Relaxed structures: Be3Nb on amorphous ZrO2

The learned potential PET-MAD made the oxide and the electrode by melting and quenching. DFT then relaxed the atoms toward forces of 0.1 eV/Å.

A periodic stack of oxide and electrode (Be86Nb28O84Zr42), relaxed in r2SCAN:
240
Lattice="10.5 0 0 0 10.5 0 0 0 26.6063" pbc="T T T"
Zr 1.89 2.187 0.095
Zr 9.675 10.104 0.266
Zr 9.684 5.188 0.415
Zr 7.256 2.858 0.506
O 3.048 3.77 0.688
O 0.932 6.238 0.836
O 5.793 9.544 1.014
O 3.273 1.041 1.084
O 3.597 6.274 1.099
O 0.603 3.618 1.216
O 0.633 0.916 1.27
O 3.057 8.865 1.296
O 6.199 6.985 1.446
O 8.549 1.194 1.485
O 5.816 4.16 1.526
O 6 1.569 1.685
O 8.532 9.058 1.669
O 8.511 3.967 1.841
Zr 2.107 5.012 2.095
O 9.093 6.378 2.085
Zr 4.437 7.759 2.418
Zr 7.013 10.345 2.489
Zr 2.215 0.015 2.578
Zr 9.984 2.336 2.591
Zr 7.21 5.584 2.677
Zr 5.324 2.866 3.205
O 0.748 9.019 3.193
Zr 9.434 8.009 3.32
O 3.576 4.137 3.359
O 2.844 6.731 3.452
O 3.769 1.424 3.646
O 1.191 1.528 3.649
O 5.671 9.053 3.609
O 0.95 4.222 3.74
O 5.414 6.404 3.726
O 6.797 4.004 3.994
O 3.203 9.403 3.963
O 6.227 1.063 4.23
O 7.855 6.915 4.188
O 8.224 9.558 4.173
O 8.996 1.891 4.25
Zr 2.477 2.826 4.612
O 0.071 6.946 4.761
Zr 1.868 7.956 4.929
Zr 4.525 0.002 5.14
Zr 4.139 5.629 5.124
Zr 6.387 7.824 5.188
Zr 7.988 0.678 5.512
O 4.658 3.652 5.463
Zr 0.153 4.988 5.695
O 4.141 7.795 5.72
O 2.198 5.792 5.778
O 8.657 4.794 6.026
O 3.122 1.396 6.06
O 1.07 3.102 6.115
O 1.434 9.62 6.068
Zr 6.71 3.964 6.242
O 6.008 6.029 6.18
O 6.33 9.714 6.181
O 9.527 0.277 6.737
Zr 0.94 1.083 6.703
O 7.071 2.016 6.738
Be 2.165 6.07 7.32
Be 3.932 7.843 7.348
Be 2.024 9.264 7.442
Be 8.659 5.211 7.545
Be 3.517 1.334 7.561
Be 6.031 9.201 7.65
Be 6.084 6.41 7.777
Be 9.51 0.195 8.277
Be 0.24 5.689 8.337
Be 3.979 9.846 8.331
Be 6.979 4.582 8.642
Be 4.004 5.988 8.623
Be 2.136 0.423 8.897
Nb 6.965 2.153 8.866
Be 4.947 3.884 8.903
Be 0.418 1.574 9.242
Nb 2.057 3.566 9.27
Be 7.821 6.293 9.432
Nb 2.022 7.523 9.359
Be 5.943 10.291 9.424
Nb 9.399 3.788 9.511
Nb 8.093 9.016 9.712
Nb 5.166 8.027 9.755
Nb 4.329 1.525 9.94
Be 8.994 1.039 10.056
Be 9.868 7.181 10.088
Be 0.611 5.466 10.329
Be 5.609 5.64 10.259
Be 3.147 9.699 10.269
Be 7.057 4.12 10.582
Be 2.038 1.28 10.841
Be 7.081 0.571 10.894
Nb 3.129 5.613 10.909
Nb 0.486 9.776 10.889
Be 4.819 3.721 11.106
Be 0.068 2.11 11.175
Be 8.241 2.584 11.315
Be 7.024 6.961 11.287
Be 6.217 2.282 11.529
Be 5.028 10.239 11.479
Be 2.772 3.069 11.621
Be 3.145 8.087 11.694
Be 6.784 9.082 11.81
Be 0.933 4.132 11.875
Nb 8.943 5.325 12.02
Be 8.855 8.111 11.992
Be 4.935 6.802 12.205
Be 3.041 10.497 12.171
Nb 0.74 7.006 12.25
Nb 8.948 0.48 12.553
Be 9.73 2.972 12.878
Be 3.906 4.47 12.882
Nb 6.324 4.671 12.957
Be 6.452 0.311 13.073
Nb 4.403 1.93 13.089
Be 10.315 9.101 13.243
Nb 1.216 1.386 13.304
Be 7.306 2.279 13.343
Be 1.947 9.103 13.265
Be 6.789 7.211 13.41
Nb 4.765 8.947 13.642
Be 7.723 9.096 13.683
Be 0.304 4.811 13.863
Nb 2.763 6.518 13.912
Be 2.334 3.821 14.09
Be 3.069 0.121 14.345
Nb 9.081 6.839 14.401
Be 5.092 6.575 14.482
Be 0.76 7.981 14.783
Be 7.674 0.747 14.934
Be 9.738 1.336 14.918
Be 4.482 4.45 14.881
Be 6.103 2.953 15.03
Be 9.302 9.636 14.957
Be 5.546 0.699 15.102
Nb 8.796 3.687 15.088
Be 2.651 8.769 15.175
Be 0.95 2.902 15.52
Nb 3.514 2.204 15.661
Nb 6.897 5.437 15.668
Nb 6.565 8.497 15.769
Be 0.425 5.78 15.871
Nb 1.107 0.032 16.098
Be 4.11 7.732 16.088
Be 4.121 10.012 16.074
Be 1.976 7.219 16.419
Be 8.937 0.138 16.773
Be 6.78 0.145 16.893
Be 10.08 2.004 16.897
Nb 2.712 4.775 16.861
Nb 9.834 8.118 16.86
Be 5.259 3.802 16.988
Nb 7.63 2.492 17.061
Be 8.982 5.61 17.158
Be 5.126 1.26 17.442
Be 0.101 4.06 17.356
Be 5.193 6.428 17.414
Be 2.684 8.992 17.399
Be 1.64 2.26 17.453
Be 3.108 0.609 17.637
Be 7.329 7.099 17.651
Be 3.582 2.785 18.051
Be 6.74 5.059 18.131
Be 7.769 9.122 18.054
Nb 5.148 9.013 18.188
Be 3.243 7.067 18.35
Nb 0.777 6.32 18.501
Be 1.308 10.203 18.594
Be 9.364 0.973 18.67
Be 6.857 0.556 18.902
Be 1.635 3.871 18.944
Be 4.585 4.781 18.864
Be 8.935 7.132 18.966
Be 6.122 6.701 19.337
O 2.302 7.072 19.81
O 9.896 6.757 20.148
O 1.547 10.238 20.108
O 9.685 1.269 20.155
O 4.836 9.452 20.295
O 6.925 0.592 20.497
O 1.394 3.607 20.476
O 4.485 4.561 20.459
O 8.191 3.909 20.572
Zr 6.884 8.829 20.561
Zr 2.918 8.765 20.842
Zr 10.053 4.729 20.859
O 6.342 6.839 20.885
Zr 1.132 1.587 20.958
Zr 2.717 5.361 21.001
Zr 6.37 4.791 21.111
Zr 8.219 2.03 21.436
O 3.246 1.668 21.467
Zr 5.035 0.681 21.637
O 8.615 8.899 21.689
O 6.195 2.63 21.847
O 3.681 7.078 22.095
Zr 10.104 7.619 22.084
O 10.149 2.902 22.184
O 0.926 5.84 22.19
O 1.302 8.675 22.255
O 8.866 5.931 22.465
O 6.184 9.511 22.578
O 3.671 9.721 22.584
O 2.702 4.049 22.762
O 1.234 0.961 22.952
O 6.126 5.03 23.15
O 8.44 0.949 23.205
Zr 2.956 2.144 23.538
O 4.845 1.372 23.569
O 8.068 3.445 23.634
Zr 4.662 8.172 23.587
Zr 7.99 9.468 23.659
O 9.912 8.642 23.898
Zr 6.038 3.033 23.989
Zr 1.447 5.002 24.056
O 7.054 7.596 24.101
Zr 1.246 9.7 24.127
Zr 7.901 5.602 24.205
Zr 9.727 2.38 24.257
O 2.749 8.42 24.696
O 1.276 3.046 24.804
O 4.18 3.469 24.884
O 10.083 5.229 24.879
O 10.332 0.663 25.22
O 2.79 0.849 25.244
O 5.303 9.418 25.17
O 2.652 5.823 25.311
O 5.066 6.842 25.495
O 6.345 1.655 25.677
O 6.538 4.31 25.666
O 8.051 9.544 25.724
O 9.041 3.127 26.064
O 8.15 6.373 26.171
Zr 4.832 0.44 26.317
Zr 4.56 4.979 26.266
Zr 6.676 7.962 26.278
O 0.698 8.903 26.284
Zr 2.272 7.573 26.51

A periodic stack of oxide and electrode (Be86Nb28O84Zr42), relaxed in r2SCAN:
240
Lattice="10.5 0 0 0 10.5 0 0 0 26.5256" pbc="T T T"
Zr 6.37 8.039 0.028
Zr 3.748 10.201 0.269
Zr 7.745 1.346 0.356
Zr 3.462 3.135 0.688
O 7.103 9.85 0.811
O 7.141 3.331 0.915
O 5.594 6.269 1.116
Zr 9.609 6.554 1.078
O 1.591 2.431 1.219
O 4.678 8.658 1.225
O 9.528 2.354 1.314
O 1.987 10.195 1.457
O 4.45 1.271 1.595
O 2.162 7.355 1.62
O 10.078 10.168 1.951
O 3.541 4.606 2.1
O 7.815 7.623 2.217
O 8.715 5.143 2.337
Zr 3.975 6.925 2.268
O 7.529 1.151 2.498
Zr 8.177 9.534 2.614
Zr 0.579 1.557 2.711
Zr 8.026 3.247 2.803
Zr 1.332 8.647 2.934
O 10.194 7.379 2.967
Zr 5.471 0.901 3.42
O 6.047 2.861 3.621
O 3.365 8.479 3.638
O 2.052 2.681 3.843
O 6.428 9.661 3.783
O 9.739 2.642 3.911
Zr 8.506 6.395 3.976
O 1.072 0.147 4.105
Zr 3.104 4.48 4.096
O 1.957 6.055 4.077
O 4.7 5.942 4.152
O 7.835 4.39 4.592
O 8.979 9.405 4.586
O 3.878 0.516 4.722
O 7.168 7.317 5.171
O 1.216 8.406 5.16
O 9.867 5.746 5.386
O 4.122 3.262 5.515
Zr 3.315 9.147 5.513
O 6.349 1.043 5.57
Zr 2.542 1.892 5.682
Zr 6.269 3.118 5.656
Zr 9.768 3.648 5.73
Zr 7.251 9.684 5.773
Zr 1.181 6.477 5.926
Zr 5.447 6.609 5.934
Zr 0.06 10.11 5.895
O 1.611 4.301 5.979
O 0.399 1.837 6.223
O 3.26 7.031 6.306
O 5.281 8.791 6.263
O 2.129 10.484 6.522
O 8.129 2.931 6.62
O 8.796 0.195 6.713
O 6.096 4.868 6.733
Be 1.571 4.12 7.513
Be 0.402 2.097 7.817
Be 5.596 8.573 7.834
Be 3.062 7.061 7.857
Be 2.379 0.062 8.072
Be 8.054 2.598 8.088
Be 9.178 0.294 8.193
Be 6.289 4.817 8.273
Be 9.446 7.877 8.261
Nb 5.063 0.512 8.541
Be 2.695 2.415 8.675
Be 4.978 6.665 8.736
Be 6.993 6.992 8.705
Be 10.33 3.914 8.772
Be 7.657 8.925 8.882
Be 4.091 4.591 9.043
Be 0.537 6.065 9.016
Be 3.537 8.865 9.015
Be 0.696 0.564 9.335
Nb 1.064 8.516 9.408
Be 7.406 0.414 9.508
Be 1.929 4.348 9.602
Be 8.2 4.5 9.663
Be 9.401 9.738 10.006
Nb 9.188 1.99 10.129
Nb 6.351 2.65 10.099
Nb 3.064 6.465 10.254
Nb 5.574 8.581 10.306
Be 1.225 2.501 10.368
Nb 3.221 0.523 10.462
Nb 8.66 7.069 10.543
Be 10.168 4.794 10.704
Nb 5.965 5.591 10.697
Be 5.766 0.432 10.853
Nb 3.687 3.129 11.027
Be 0.678 6.704 11.35
Be 8.21 3.795 11.727
Nb 2.434 8.734 11.696
Nb 0.633 0.536 11.83
Be 1.678 4.676 11.817
Be 10.301 8.693 11.753
Be 10.387 3.152 11.939
Nb 7.812 9.892 11.909
Be 3.933 5.083 12.331
Be 4.536 7.245 12.312
Be 5.153 1.572 12.421
Be 4.827 9.705 12.354
Be 7.218 1.883 12.477
Be 6.019 3.719 12.503
Be 6.739 7.544 12.481
Be 7.529 5.558 12.625
Be 1.833 2.617 12.714
Be 9.202 1.619 12.877
Be 2.546 6.47 12.935
Be 8.89 7.661 12.953
Nb 9.996 5.38 13.27
Be 9.603 9.892 13.571
Be 4.201 3.261 13.656
Be 0.893 7.462 13.745
Nb 3.265 0.898 13.851
Be 0.094 2.936 13.935
Be 1.119 9.562 13.995
Be 5.952 10.412 13.995
Nb 3.422 8.763 14.224
Be 0.468 0.934 14.284
Nb 7.908 3.652 14.35
Nb 5.278 5.695 14.285
Be 7.901 8.911 14.332
Be 7.976 0.748 14.374
Be 5.877 1.992 14.402
Be 7.732 6.455 14.444
Be 5.869 8.292 14.465
Nb 2.22 4.469 14.64
Be 9.54 7.576 15.083
Be 2.681 6.788 15.227
Be 9.451 2.013 15.482
Be 10.231 4.087 15.454
Be 0.56 6.148 15.674
Be 1.089 8.212 15.78
Be 7.045 9.894 15.882
Nb 1.536 2.273 16.023
Be 1.948 10.264 15.953
Be 6.935 5.012 16.139
Be 8.996 5.658 16.062
Be 4.687 7.41 16.132
Nb 4.591 0.051 16.232
Nb 4.778 3.241 16.204
Nb 9.755 10.072 16.15
Be 3.822 5.474 16.373
Nb 7.259 7.594 16.592
Be 3.014 8.602 16.647
Nb 7.191 1.651 16.682
Be 8.789 3.689 16.99
Be 2.642 3.982 17.256
Be 0.493 4.647 17.273
Be 5.564 5.803 17.496
Be 9.857 1.823 17.593
Be 1.089 9.076 17.605
Nb 2.151 6.629 17.738
Be 1.108 0.702 17.784
Be 3.283 1.742 17.789
Nb 9.882 7.311 17.811
Be 8.093 9.719 17.805
Be 6.728 3.837 17.924
Be 6.081 9.695 17.903
Be 7.773 5.662 18.018
Be 4.678 8.01 18.175
Be 1.275 2.785 18.477
Be 4.645 3.666 18.573
Nb 3.103 9.878 18.7
Be 8.252 2.687 18.778
Be 10.087 10.152 18.839
Be 5.165 0.961 18.941
Be 7.107 8.026 18.972
O 2.222 6.307 19.774
O 9.644 6.593 19.919
O 1.413 3.274 19.956
O 4.708 3.547 20.062
O 8.313 2.081 20.21
Zr 0.581 5.194 20.236
Zr 7.645 10.456 20.302
O 7.424 8.397 20.425
O 9.884 10.388 20.414
O 5.815 1.034 20.453
O 2.327 9.745 20.578
Zr 10.354 2.084 20.694
Zr 3.442 7.527 20.847
Zr 6.647 3.216 20.953
Zr 3.901 0.312 21.474
O 9.848 3.912 21.454
O 4.412 5.909 21.517
Zr 8.274 6.866 21.499
Zr 3.37 3.911 21.576
O 2.716 1.919 21.736
O 7.307 5.006 21.715
O 1.761 5.056 22.047
Zr 0.617 9.538 22.044
O 1.888 7.912 22.195
O 9.631 8.14 22.307
O 4.389 8.826 22.343
O 5.279 3.577 22.521
O 7.696 10.283 22.526
O 0.059 1.203 22.6
O 7.812 2.415 22.7
O 6.617 7.432 22.691
O 5.089 0.759 23.116
O 2.333 10.3 23.178
Zr 5.652 5.776 23.27
Zr 8.862 3.978 23.428
O 8.998 6.018 23.444
Zr 6.121 9.361 23.519
O 3.179 3.468 23.653
Zr 2.025 1.751 23.851
Zr 8.823 0.801 23.956
O 3.599 6.357 23.965
Zr 2.844 8.272 24.019
O 0.463 3.649 24.058
O 10.316 9.626 24.111
Zr 1.867 5.193 24.201
Zr 5.34 2.437 24.3
O 6.878 4.319 24.386
O 1.095 7.046 24.484
Zr 9.466 7.734 24.463
O 7.617 8.724 24.815
O 6.767 1.187 25.074
O 8.954 2.671 25.11
O 5.803 6.565 25.124
O 4.888 9.148 25.19
O 0.909 1.319 25.429
O 3.654 1.463 25.434
O 2.271 9.287 25.674
O 9.117 0.288 25.939
O 4.938 3.717 25.951
O 2.187 4.098 25.962
Zr 0.221 3.191 26.261
Zr 6.555 4.988 26.349
O 8.026 6.534 26.32
O 10.116 8.174 26.444
Zr 0.464 10.011 26.425
O 10.309 5.115 26.485

A periodic stack of oxide and electrode (Be86Nb28O84Zr42), relaxed in r2SCAN:
240
Lattice="10.5 0 0 0 10.5 0 0 0 26.5494" pbc="T T T"
Zr 6.218 6.981 0.023
Zr 7.772 3.026 0.089
O 0.559 1.452 0.354
O 4.273 7.337 0.519
Zr 2.021 2.897 0.572
O 5.875 2.32 0.716
O 6.36 5.075 0.829
O 8.34 1.228 0.872
O 1.962 7.982 1.097
O 6.464 9.588 1.191
O 7.936 7.299 1.26
O 2.264 4.766 1.494
Zr 4.774 4.178 1.666
O 9.305 9.587 1.701
O 3.459 2.03 1.763
Zr 5.265 0.668 2.007
O 8.414 3.441 2.004
Zr 8.765 5.529 1.984
O 0.18 6.301 1.951
Zr 9.933 1.172 2.15
O 3.818 9.668 2.075
O 0.979 2.653 2.525
Zr 0.443 8.361 2.599
Zr 3.845 7.664 2.803
O 0.985 10.43 2.826
O 4.172 5.661 2.882
O 5.914 7.626 2.929
Zr 7.567 8.812 2.901
O 5.838 3.254 3.146
O 6.821 0.187 3.378
Zr 1.263 4.647 3.367
Zr 2.404 1.311 3.547
O 9.837 4.565 3.643
O 7.447 5.44 3.707
O 1.973 7.863 3.822
O 9.391 8.091 3.895
O 4.354 1.037 4.038
O 9.299 1.664 3.984
O 2.849 3.294 4.141
Zr 8.048 3.359 4.12
Zr 6.151 6.608 4.829
Zr 4.774 3.042 4.856
O 4.272 7.532 4.892
O 7.069 8.617 4.96
O 1.586 5.516 5.142
O 6.666 2.214 5.327
Zr 6.67 0.181 5.507
O 1.629 1.008 5.465
O 5.222 4.895 5.685
O 9.056 3.31 5.911
Zr 2.502 7.33 5.901
O 8.775 10.391 5.972
Zr 10.154 1.492 6.111
Zr 8.937 8.154 6.143
O 7.516 6.654 6.403
Be 1.397 4.818 6.487
O 0.457 7.696 6.541
O 5.006 10.39 6.573
O 3.985 2.433 6.708
Zr 2.989 0.498 7.117
Be 4.606 5.197 7.053
Be 9.548 3.936 7.158
O 2.734 8.922 7.198
Be 2.845 3.323 7.41
Be 0.442 6.557 7.682
Be 7.199 6.913 7.905
Be 2.705 5.714 7.981
Be 5.682 10.304 7.971
Be 4.798 2.404 8.162
Nb 8.649 10.209 8.158
Nb 0.79 9.107 8.402
Be 0.766 1.115 8.63
Be 9.483 2.097 8.733
Be 9.31 5.687 8.653
Nb 0.78 3.931 8.752
Be 5.152 6.223 8.813
Be 3.905 4.245 9.034
Be 6.165 4.03 9.057
Nb 3.402 8.41 9.248
Be 2.79 2.284 9.34
Be 8.499 3.862 9.348
Nb 7.147 1.668 9.51
Be 4.442 0.678 9.568
Be 2.258 0.181 9.709
Be 7.272 5.75 9.795
Be 1.222 6.365 9.781
Nb 9.013 7.88 9.781
Be 3.33 5.961 9.887
Nb 6.236 8.791 9.982
Be 4.797 2.818 10.277
Be 8.067 10.194 10.499
Be 1.109 2.074 10.686
Be 4.838 6.946 10.665
Be 9.626 2.799 10.832
Be 5.099 4.915 10.856
Nb 10.384 10.367 10.852
Be 0.888 8.08 10.956
Be 3.018 1.337 11.215
Nb 9.552 5.51 11.155
Nb 2.492 4.094 11.301
Be 2.745 7.062 11.412
Be 4.458 10.226 11.437
Be 2.393 9.511 11.49
Be 6.532 0.4 11.615
Nb 7.191 3.636 11.611
Be 8.469 1.331 11.832
Nb 6.903 6.735 12.022
Be 4.541 8.274 11.988
Be 7.794 9.07 12.11
Be 0.989 6.487 12.372
Be 9.699 8.131 12.398
Be 0.004 1.561 12.64
Nb 4.844 2.016 12.631
Be 4.373 6.285 12.58
Be 2.146 2.035 12.963
Nb 0.407 4.039 13.054
Be 4.556 4.343 13.067
Be 3.275 0.163 13.192
Be 2.578 5.539 13.257
Be 1.091 10.231 13.322
Be 7.172 1.387 13.491
Be 8.892 2.51 13.646
Be 9.788 6.262 13.572
Nb 2.666 8.072 13.634
Nb 5.737 9.72 13.645
Be 8.245 4.892 13.739
Be 6.116 5.417 13.916
Nb 9.077 10.328 13.912
Be 6.689 3.344 14.09
Be 2.849 3.614 14.115
Be 5.314 7.355 14.14
Nb 7.884 7.684 14.463
Be 0.026 8.036 14.474
Be 1.228 6.239 14.644
Be 5.742 1.499 14.857
Be 3.447 1.679 14.948
Nb 0.679 1.858 15.103
Be 9.662 3.877 15.088
Be 2.536 10.118 15.062
Be 4.865 3.531 15.155
Nb 3.759 5.827 15.375
Be 0.571 9.9 15.441
Be 1.323 4.35 15.626
Be 4.126 8.498 15.626
Be 4.465 0.033 15.686
Nb 8.03 2.362 16.135
Nb 9.666 6.025 16.085
Nb 6.882 9.995 16.106
Nb 6.901 5.215 16.188
Be 9.326 0.29 16.336
Be 9.511 8.639 16.304
Be 5.849 7.572 16.351
Nb 1.767 7.962 16.444
Be 3.086 3.27 16.471
Be 7.866 7.406 17.041
Nb 5.412 1.813 17.145
Be 10.315 3.712 17.067
Nb 2.529 0.59 17.304
Be 4.658 4.478 17.413
Be 10.361 1.587 17.496
Be 3.92 7.123 17.546
Be 0.385 9.82 17.549
Be 4.625 9.404 17.573
Be 1.52 2.817 17.833
Nb 2.019 5.466 17.875
Be 10.432 7.442 17.901
Be 8.21 0.727 18.084
Be 6.924 3.997 18.225
Be 6.112 6.344 18.254
Be 3.654 2.845 18.715
Be 1.814 8.492 18.799
Be 4.274 0.425 19.125
Be 0.296 3.936 19.145
Be 1.08 0.68 19.171
O 8.072 0.747 19.616
O 5.524 6.847 19.633
Zr 6.362 1.941 19.708
O 7.37 3.779 19.688
Zr 4.222 5.237 20.033
O 4.431 3.151 20.241
O 2.274 5.604 20.166
O 1.229 8.128 20.194
Zr 5.433 8.805 20.362
O 0.344 0.429 20.506
O 5.062 0.461 20.551
O 10.473 3.825 20.621
O 7.498 8.816 20.645
O 9.256 6.085 21.026
Zr 0.766 6.326 21.216
Zr 8.873 10.373 21.243
Zr 8.455 4.155 21.307
O 3.724 8.629 21.516
Zr 1.798 9.544 21.533
O 2.6 0.917 21.723
Zr 0.83 2.18 21.724
O 6.95 5.598 21.823
O 9.108 1.986 21.95
Zr 4.176 2.102 22.033
O 2.477 3.389 22.014
O 6.452 2.845 22.139
Zr 7.95 7.36 22.076
O 9.72 8.597 22.06
O 4.336 5.638 22.254
O 5.959 8.158 22.62
O 7.56 0.019 22.796
O 1.728 7.818 22.839
O 0.756 5.291 23.062
O 0.587 10.473 23.064
Zr 3.846 7.319 23.231
O 8.381 4.233 23.412
Zr 5.993 4.692 23.403
O 4.867 0.909 23.617
Zr 7.768 1.954 23.625
O 0.671 2.666 23.634
O 4.292 3.435 23.72
O 8.974 6.99 23.86
Zr 2.301 4.085 23.963
Zr 5.972 9.709 24.031
Zr 0.073 8.469 24.105
Zr 9.787 5.231 24.642
O 2.915 6.05 24.714
O 5.859 6.137 24.728
O 4.245 8.702 24.673
Zr 0.573 1.02 24.916
O 6.536 3.22 24.887
O 9.112 2.247 25.111
O 9.594 9.888 25.147
O 6.924 0.677 25.209
O 2.498 2.048 25.213
O 1.671 9.647 25.346
Zr 4.757 2.103 25.434
O 6.997 8.526 25.363
O 0.377 6.94 25.489
O 1.058 4.389 25.714
O 3.862 3.793 26.348
O 4.431 0.348 26.42
O 8.837 4.878 26.411
Zr 1.948 6.2 26.534
Zr 3.28 9.244 26.471
Zr 8.061 9.925 26.5

A periodic stack of oxide and electrode (Be86Nb28O84Zr42), relaxed in r2SCAN:
240
Lattice="10.5 0 0 0 10.5 0 0 0 26.378" pbc="T T T"
O 4.407 2.635 0.087
Zr 6.895 5.805 0.396
Zr 3.463 7.499 0.404
Zr 8.78 9.169 0.396
O 2.478 0.555 0.615
O 4.758 9.123 0.583
O 8.354 2.416 0.744
Zr 9.805 4.087 0.709
O 1.075 2.839 0.903
O 0.681 5.452 1.009
O 1.752 8.358 1.027
O 5.058 6.404 1.135
O 10.327 0.05 1.161
Zr 6.33 2.422 1.155
O 7.249 7.86 1.218
O 9.746 7.944 1.707
O 5.223 0.864 1.79
O 6.191 4.353 1.821
O 3.163 4.103 1.918
O 8.393 5.453 1.901
O 7.798 10.253 1.94
Zr 5.877 9.504 2.325
Zr 1.753 10.037 2.295
Zr 0.888 6.835 2.42
O 3.099 6.977 2.569
Zr 9.203 1.267 2.687
O 9.706 3.315 2.727
Zr 4.431 5.304 2.824
Zr 1.573 3.071 3.064
Zr 8.258 7.378 3.095
O 0.782 1.085 3.19
O 7.285 2.174 3.17
O 3.668 9.73 3.321
Zr 7.646 4.207 3.484
O 1.47 5.075 3.656
O 6.077 7.98 3.69
O 3.227 2.226 3.814
O 1.35 8.616 3.75
O 10.067 6.788 4.004
O 5.586 4.23 4.161
O 7.662 5.973 4.443
O 6.123 0 4.479
Zr 3.129 7.852 4.536
O 8.467 8.792 4.56
O 9.146 1.085 4.753
O 3.87 5.965 4.762
Zr 4.041 0.767 4.875
O 0.637 3.044 5.037
Zr 7.306 1.618 5.505
O 7.879 3.598 5.477
Zr 1.019 4.943 5.621
Zr 6.584 8.756 5.574
O 5.262 2.178 5.843
Zr 10.015 7.952 5.796
O 4.334 8.906 5.847
O 2.233 0.857 5.896
O 1.636 7.115 5.904
Zr 4.665 4.31 5.993
Zr 0.232 1.38 6.188
O 2.697 4.095 6.435
O 9.849 5.771 6.405
O 5.857 5.972 6.544
O 0.083 9.802 6.461
Zr 7.821 5.4 6.59
O 8.052 7.664 6.719
O 7.274 10.385 6.919
Be 2.806 0.978 7.308
Be 4.22 9.583 7.271
Be 1.761 7.004 7.456
Be 2.128 3.58 7.795
Nb 5.399 1.183 7.934
Be 8.04 0.89 7.968
Be 0.505 9.783 7.984
Be 5.582 5.793 8.095
Be 8.448 7.571 8.244
Be 6.967 9.672 8.348
Be 4.021 7.627 8.357
Be 4.994 3.745 8.627
Nb 10.086 5.481 8.604
Be 0.109 7.878 8.808
Be 1.344 1.167 8.946
Nb 7.889 3.181 8.946
Be 2.154 8.342 8.908
Be 3.352 2.289 9.081
Be 3.097 10.36 9.08
Nb 3.251 5.586 9.223
Be 7.574 5.93 9.333
Be 9.706 0.974 9.377
Be 5.101 9.364 9.354
Be 8.99 9.392 9.528
Nb 0.668 3.372 9.939
Be 5.44 7.065 9.883
Be 7.224 8.296 10.036
Be 5.432 2.534 10.13
Be 4.592 0.734 10.299
Be 9.23 7.19 10.315
Nb 7.075 0.541 10.449
Be 5.974 4.781 10.365
Be 3.507 7.995 10.447
Nb 0.842 9.537 10.579
Be 2.512 1.366 10.829
Nb 1.213 6.533 10.799
Be 9.02 2.195 10.944
Nb 3.314 3.956 11.089
Be 7.01 3.009 11.22
Nb 8.822 4.765 11.204
Be 3.315 9.961 11.194
Be 0.445 1.342 11.254
Be 6.904 6.554 11.363
Nb 5.609 8.894 11.88
Nb 4.297 6.275 12.191
Be 8.407 8.103 12.158
Be 0.835 4.465 12.29
Be 2.462 8.349 12.274
Be 1.759 0.302 12.591
Nb 4.657 1.705 12.61
Be 7.861 1.934 12.635
Be 0.252 8.215 12.589
Be 1.903 2.549 12.747
Be 10.048 2.713 12.716
Be 9.87 6.306 12.779
Nb 9.469 10.463 12.793
Be 6.767 0.252 13.097
Nb 5.902 4.196 13.076
Be 3.677 9.855 13.271
Be 8.293 3.787 13.486
Be 3.284 4.153 13.629
Nb 1.685 6.375 13.704
Nb 7.47 6.291 13.867
Be 7.257 8.902 13.899
Be 3.574 7.891 13.98
Be 0.647 1.385 14.23
Be 5.525 7.856 14.19
Be 2.835 1.046 14.297
Be 6.742 1.99 14.427
Be 8.986 2.009 14.533
Nb 1.56 9.29 14.627
Nb 10.338 4.415 14.696
Nb 9.492 8.184 14.832
Nb 5.267 10.413 15.06
Be 7.84 10.488 15.086
Be 1.905 2.811 15.229
Nb 4.593 5.689 15.273
Nb 4.51 2.605 15.375
Be 2.333 4.749 15.492
Be 9.916 0.262 15.564
Nb 7.15 4.296 15.778
Be 2.634 7.059 15.833
Be 4.24 8.351 15.829
Be 10.441 2.23 16.142
Be 9.016 6.019 16.324
Nb 6.832 7.753 16.307
Be 0.671 7.166 16.434
Nb 2.196 0.869 16.728
Nb 7.677 1.888 16.886
Be 0.321 9.347 16.892
Be 2.385 8.844 16.975
Be 8.693 9.737 16.985
Be 1.013 3.745 17.145
Be 9.343 3.848 17.067
Be 3.102 3.623 17.215
Be 6.703 10.15 17.207
Be 2.15 5.553 17.294
Be 4.097 7.242 17.441
Be 5.297 3.802 17.461
Be 5.835 5.758 17.475
Be 9.354 7.754 17.501
Be 10.146 0.937 17.868
Nb 4.394 9.748 17.968
Be 10.426 5.691 18.222
Be 7.43 4.177 18.26
Be 7.851 6.366 18.292
Be 1.976 7.279 18.345
Be 3.939 5.343 18.407
Be 7.6 8.679 18.451
Be 1.819 2.137 18.738
Be 5.831 7.519 18.711
Be 1.454 10.198 18.757
Be 8.043 0.355 18.924
Be 8.929 2.519 19.014
O 7.653 5.192 19.484
Zr 1.862 4.671 19.827
O 10.405 5.602 19.874
O 1.91 7.234 19.892
O 3.763 5.493 20.003
O 4.323 9.577 19.996
O 2.353 2.671 20.084
O 0.84 9.734 20.08
O 5.776 7.277 20.286
Zr 5.693 5.074 20.43
O 8.033 0.282 20.536
Zr 3.911 1.289 20.489
O 8.849 2.884 20.559
O 5.373 3.07 20.753
Zr 3.763 7.571 20.79
Zr 6.33 9.335 20.848
Zr 10.088 0.711 20.929
Zr 0.341 7.922 20.975
Zr 8.93 5.043 21.213
O 5.66 0.659 21.498
Zr 7.078 2.046 21.541
O 2.865 0.488 21.912
O 7.024 5.056 22.019
O 1.835 4.734 22.092
O 10.073 9.481 22.142
O 0.443 1.938 22.169
O 9.535 6.815 22.182
O 2.054 7.818 22.34
O 4.65 8.705 22.296
O 4.521 6.001 22.38
O 7.194 8.729 22.631
O 8.322 1.048 23.021
O 9.459 4.356 23.039
Zr 0.81 3.441 23.333
Zr 2.809 9.621 23.331
O 6.654 2.841 23.367
Zr 2.901 5.997 23.688
Zr 8.743 9.609 23.679
Zr 5.838 4.669 23.808
Zr 5.701 8.428 24.116
O 3.938 4.296 24.241
Zr 9.743 6.239 24.22
O 0.992 5.432 24.412
O 4.476 10.219 24.407
O 1.41 10.307 24.532
O 3.591 7.825 24.602
O 1.959 2.551 24.817
O 6.211 6.5 24.799
Zr 7.953 2.126 24.874
O 9.639 8.149 24.912
O 9.951 2.873 25.17
O 7.238 9.166 25.165
O 9.202 0.338 25.329
O 6.697 3.997 25.628
Zr 0.68 1.127 25.844
O 6.435 1.219 25.816
O 8.798 5.482 25.761
O 2.958 5.784 25.899
Zr 4.372 0.588 26.22
Zr 2.82 3.794 26.255
